Relaxed structures: R-3m PdCoO2(0001) on Pa-3 PtP2(100)

15 cells of PdCoO2(0001) on 3 of PtP2(100), with [1-210] along [011]; the film is strained by −0.7% and −4.4% in the plane and +1.3% along its normal. The learned potential PET-MAD placed the film on the substrate, for up to three pairs of terminations. DFT then relaxed up to 6 Å on each side of the interface, with the rest of the substrate held and the rest of the film rigid, and the same atoms of each slab alone.

The interface (30 Co, 60 O, 96 P, 30 Pd and 48 Pt atoms), relaxed in r2SCAN+rVV10:
264
Lattice="5.7128 5.7128 0 -11.4257 5.7128 0 0 0 46.08" pbc="T T F"
P -0.693 0.727 6.562
P -2.164 3.588 6.567
P 3.548 3.588 6.567
P -6.406 6.44 6.562
P -0.693 6.44 6.562
P -2.164 9.301 6.567
Pt -0.045 2.86 7.243
Pt -8.526 5.716 7.245
Pt -2.813 5.716 7.245
Pt 2.9 5.716 7.245
Pt -5.758 8.573 7.243
Pt -0.045 8.573 7.243
P -3.492 2.241 7.665
P 2.221 2.241 7.665
P -5.08 5.098 7.667
P 0.633 5.098 7.667
P -3.491 7.954 7.665
P -5.08 10.811 7.667
P -0.634 2.217 9.388
P -7.934 5.073 9.391
P -2.221 5.073 9.391
P 3.492 5.073 9.391
P -6.347 7.93 9.388
P -0.634 7.93 9.388
Pt -2.861 2.851 10
Pt 2.852 2.851 10
Pt -5.708 5.709 10.002
Pt 0.004 5.709 10.002
Pt -2.861 8.563 10
Pt -5.708 11.422 10.002
P -5.075 3.492 10.607
P 0.638 3.492 10.607
P -9.206 6.349 10.609
P -3.494 6.349 10.609
P 2.219 6.349 10.609
P -5.075 9.205 10.607
P -0.628 0.628 12.213
P -2.228 3.484 12.213
P 3.484 3.484 12.213
P -6.341 6.341 12.213
P -0.628 6.341 12.213
P -2.228 9.197 12.213
Pt -5.713 2.856 12.841
Pt 0 2.856 12.841
Pt -8.569 5.713 12.841
Pt -2.856 5.713 12.841
Pt 2.856 5.713 12.841
Pt -5.713 8.569 12.841
P -3.484 2.228 13.469
P 2.229 2.228 13.469
P -5.085 5.085 13.469
P 0.628 5.085 13.469
P -3.484 7.941 13.469
P -5.085 10.798 13.469
P -0.628 2.228 15.069
P -7.941 5.085 15.069
P -2.228 5.085 15.069
P 3.484 5.085 15.069
P -6.341 7.941 15.069
P -0.628 7.941 15.069
Pt 0 0 15.697
Pt -2.856 2.856 15.697
Pt 2.856 2.856 15.697
Pt -5.713 5.713 15.697
Pt 0 5.713 15.697
Pt -2.856 8.569 15.697
P -5.085 3.484 16.325
P 0.628 3.484 16.325
P -9.197 6.341 16.325
P -3.484 6.341 16.325
P 2.229 6.341 16.325
P -5.085 9.197 16.325
P -0.628 0.628 17.926
P -2.228 3.484 17.926
P 3.484 3.484 17.926
P -6.341 6.341 17.926
P -0.628 6.341 17.926
P -2.228 9.197 17.926
Pt -5.713 2.856 18.554
Pt 0 2.856 18.554
Pt -8.569 5.713 18.554
Pt -2.856 5.713 18.554
Pt 2.856 5.713 18.554
Pt -5.713 8.569 18.554
P -3.484 2.228 19.181
P 2.229 2.228 19.181
P -5.085 5.085 19.181
P 0.628 5.085 19.181
P -3.484 7.941 19.181
P -5.085 10.798 19.181
P -0.628 2.228 20.782
P -7.941 5.085 20.782
P -2.228 5.085 20.782
P 3.484 5.085 20.782
P -6.341 7.941 20.782
P -0.628 7.941 20.782
Pt 0 0 21.41
Pt -2.856 2.856 21.41
Pt 2.856 2.856 21.41
Pt -5.713 5.713 21.41
Pt 0 5.713 21.41
Pt -2.856 8.569 21.41
P -5.085 3.484 22.038
P 0.628 3.484 22.038
P -9.197 6.341 22.038
P -3.484 6.341 22.038
P 2.229 6.341 22.038
P -5.085 9.197 22.038
P -0.624 0.622 23.649
P -2.216 3.479 23.624
P -6.346 6.337 23.632
P -0.62 6.33 23.648
P -7.935 9.194 23.641
P -2.233 9.187 23.658
Pt 0.011 2.844 24.271
Pt -8.57 5.691 24.278
Pt -2.841 5.703 24.251
Pt 2.863 5.701 24.259
Pt -5.712 8.562 24.271
Pt -0.006 8.552 24.252
P -5.074 5.069 24.843
P -3.481 2.213 24.853
P 0.641 5.074 24.918
P -9.192 7.929 24.897
P -3.48 7.918 24.93
P -5.081 10.777 24.905
P -0.615 2.215 26.523
P -2.215 5.049 26.479
P 3.504 5.065 26.502
P -6.317 7.906 26.513
P -0.623 7.893 26.531
P -7.928 5.034 26.561
Pt -2.849 2.817 27.026
Pt -5.696 5.679 27.018
Pt -11.395 5.723 27.093
Pt -0.012 5.675 27.121
Pt -8.536 8.558 27.064
Pt -2.828 8.528 27.17
P -5.028 3.524 27.617
P -9.208 6.413 27.633
P -3.505 6.287 27.733
P 0.565 3.506 27.84
P 2.383 6.389 27.803
P -5.155 9.163 27.853
Pd -6.991 8.618 29.399
Pd -0.078 1.75 29.467
Pd -8.028 4.032 29.614
Pd -0.743 4.476 29.596
Pd 3.594 5.707 29.606
Pd -6.124 5.962 29.598
Pd -1.559 7.201 29.556
Pd -4.282 7.959 29.645
Pd -2.706 2.666 29.652
Pd 1.88 3.603 29.684
Pd -3.428 5.375 29.744
Pd 1.052 6.398 29.685
Pd -5.141 10.559 29.7
Pd -5.32 3.368 29.759
Pd -8.828 6.606 29.757
O -0.007 1.766 31.746
O -1.528 7.091 31.736
O -6.853 8.616 31.744
O -2.674 2.525 31.782
O -5.342 3.286 31.812
O 1.917 3.666 31.771
O -8.003 4.068 31.753
O -0.791 4.424 31.75
O -3.439 5.162 31.809
O 3.823 5.559 31.758
O -6.105 5.948 31.777
O 1.126 6.346 31.771
O -8.75 6.72 31.807
O -4.203 7.847 31.762
O -4.962 10.531 31.776
Co -1.536 1.389 32.747
Co 0.363 3.295 32.739
Co -0.41 5.964 32.742
Co -5.736 7.487 32.749
Co -3.829 9.395 32.743
Co -4.206 2.154 32.774
Co -2.302 4.048 32.773
Co -4.977 4.82 32.786
Co 2.275 5.204 32.75
Co -7.631 5.582 32.77
Co -10.299 6.356 32.763
Co -3.067 6.721 32.752
Co -8.382 8.252 32.764
Co -1.167 8.627 32.752
Co -6.492 10.148 32.751
O -0.411 0.264 33.747
O -1.161 2.924 33.748
O 3.399 4.082 33.749
O 0.726 4.838 33.742
O -2.707 8.265 33.739
O -5.358 9.022 33.747
O 1.492 2.179 33.751
O -3.839 3.685 33.769
O -6.517 4.444 33.759
O -9.178 5.212 33.753
O -1.936 5.599 33.751
O -4.6 6.364 33.755
O 2.64 6.733 33.75
O -7.261 7.124 33.76
O -0.043 7.495 33.751
Pd -0.408 0.261 35.748
Pd 1.497 2.166 35.748
Pd -1.169 2.927 35.748
Pd -3.835 3.689 35.748
Pd 3.401 4.07 35.748
Pd -6.501 4.451 35.748
Pd 0.735 4.832 35.748
Pd -9.167 5.213 35.748
Pd -1.931 5.593 35.748
Pd -4.597 6.355 35.748
Pd 2.639 6.736 35.748
Pd -7.263 7.117 35.748
Pd -0.027 7.498 35.748
Pd -2.693 8.259 35.748
Pd -5.359 9.021 35.748
O -0.401 0.26 37.712
O 1.504 2.164 37.712
O -1.162 2.926 37.712
O -3.828 3.688 37.712
O 3.408 4.068 37.712
O -6.494 4.449 37.712
O 0.742 4.83 37.712
O -9.16 5.211 37.712
O -1.924 5.592 37.712
O -4.59 6.353 37.712
O 2.646 6.734 37.712
O -7.256 7.115 37.712
O -0.02 7.496 37.712
O -2.686 8.258 37.712
O -5.352 9.019 37.712
Co -0.033 1.797 38.732
Co -2.7 2.558 38.732
Co -5.366 3.32 38.732
Co 1.871 3.701 38.732
Co -8.031 4.082 38.732
Co -0.795 4.463 38.732
Co -3.461 5.224 38.732
Co 3.775 5.605 38.732
Co -6.127 5.986 38.732
Co 1.109 6.367 38.732
Co -8.793 6.748 38.732
Co -1.557 7.129 38.732
Co -4.223 7.891 38.732
Co -6.889 8.652 38.732
Co -4.985 10.556 38.732
O -1.566 1.425 39.632
O -4.231 2.186 39.632
O 0.339 3.329 39.632
O -2.327 4.091 39.632
O -4.993 4.852 39.632
O 2.243 5.233 39.632
O -7.659 5.614 39.632
O -0.423 5.995 39.632
O -10.325 6.376 39.632
O -3.089 6.757 39.632
O -5.755 7.518 39.632
O -8.421 8.28 39.632
O -1.185 8.661 39.632
O -3.851 9.423 39.632
O -6.517 10.184 39.632

The strained slab of R-3m PdCoO2(0001) alone (30 Co, 60 O and 30 Pd atoms), relaxed in r2SCAN+rVV10:
120
Lattice="5.7128 5.7128 0 -11.4257 5.7128 0 0 0 23.04" pbc="T T F"
Pd -0.008 1.734 6.531
Pd -2.674 2.496 6.531
Pd -5.34 3.258 6.531
Pd 1.897 3.639 6.531
Pd -8.006 4.02 6.531
Pd -0.769 4.401 6.531
Pd -3.435 5.162 6.531
Pd 3.801 5.543 6.531
Pd -6.101 5.924 6.531
Pd 1.135 6.305 6.531
Pd -8.768 6.686 6.531
Pd -1.531 7.067 6.531
Pd -4.197 7.828 6.531
Pd -6.863 8.59 6.531
Pd -4.959 10.494 6.531
O 0.001 1.712 8.611
O -2.665 2.474 8.611
O -5.331 3.236 8.611
O 1.906 3.617 8.611
O -7.997 3.998 8.611
O -0.76 4.379 8.611
O -3.427 5.14 8.611
O 3.81 5.521 8.611
O -6.092 5.902 8.611
O 1.144 6.283 8.611
O -8.759 6.664 8.611
O -1.522 7.045 8.611
O -4.188 7.806 8.611
O -6.854 8.568 8.611
O -4.95 10.472 8.611
Co -1.535 1.345 9.597
Co -4.201 2.106 9.597
Co 0.369 3.249 9.597
Co -2.297 4.011 9.597
Co -4.963 4.772 9.598
Co 2.273 5.153 9.597
Co -7.629 5.534 9.597
Co -0.393 5.915 9.597
Co -10.295 6.296 9.598
Co -3.059 6.677 9.597
Co -5.725 7.438 9.597
Co -8.391 8.2 9.597
Co -1.154 8.581 9.597
Co -3.821 9.343 9.597
Co -6.486 10.104 9.597
O -0.406 0.216 10.593
O 1.498 2.12 10.593
O -1.168 2.882 10.593
O -3.834 3.644 10.593
O 3.402 4.024 10.593
O -6.5 4.405 10.593
O 0.736 4.786 10.593
O -9.166 5.167 10.593
O -1.93 5.548 10.593
O -4.596 6.31 10.593
O 2.641 6.691 10.593
O -7.262 7.071 10.593
O -0.025 7.452 10.593
O -2.692 8.214 10.593
O -5.357 8.976 10.593
Pd -0.403 0.213 12.598
Pd 1.501 2.118 12.598
Pd -1.165 2.879 12.598
Pd -3.831 3.641 12.598
Pd 3.405 4.022 12.598
Pd -6.497 4.403 12.598
Pd 0.739 4.784 12.598
Pd -9.163 5.165 12.598
Pd -1.927 5.545 12.598
Pd -4.593 6.307 12.598
Pd 2.644 6.688 12.598
Pd -7.259 7.069 12.598
Pd -0.022 7.45 12.598
Pd -2.688 8.211 12.598
Pd -5.355 8.973 12.598
O -0.396 0.212 14.562
O 1.508 2.116 14.562
O -1.158 2.878 14.562
O -3.824 3.639 14.562
O 3.412 4.02 14.562
O -6.49 4.401 14.562
O 0.746 4.782 14.562
O -9.156 5.163 14.562
O -1.92 5.544 14.562
O -4.586 6.305 14.562
O 2.651 6.686 14.562
O -7.252 7.067 14.562
O -0.015 7.448 14.562
O -2.681 8.21 14.562
O -5.347 8.971 14.562
Co -0.029 1.749 15.582
Co -2.695 2.51 15.582
Co -5.361 3.272 15.582
Co 1.875 3.653 15.582
Co -8.027 4.034 15.582
Co -0.791 4.415 15.582
Co -3.457 5.176 15.582
Co 3.779 5.557 15.582
Co -6.123 5.938 15.582
Co 1.113 6.319 15.582
Co -8.789 6.7 15.582
Co -1.553 7.081 15.582
Co -4.219 7.843 15.582
Co -6.885 8.604 15.582
Co -4.98 10.508 15.582
O -1.561 1.377 16.482
O -4.227 2.138 16.482
O 0.343 3.281 16.482
O -2.323 4.043 16.482
O -4.989 4.804 16.482
O 2.247 5.185 16.482
O -7.655 5.566 16.482
O -0.419 5.947 16.482
O -10.321 6.328 16.482
O -3.085 6.709 16.482
O -5.751 7.47 16.482
O -8.417 8.232 16.482
O -1.18 8.613 16.482
O -3.846 9.375 16.482
O -6.512 10.136 16.482
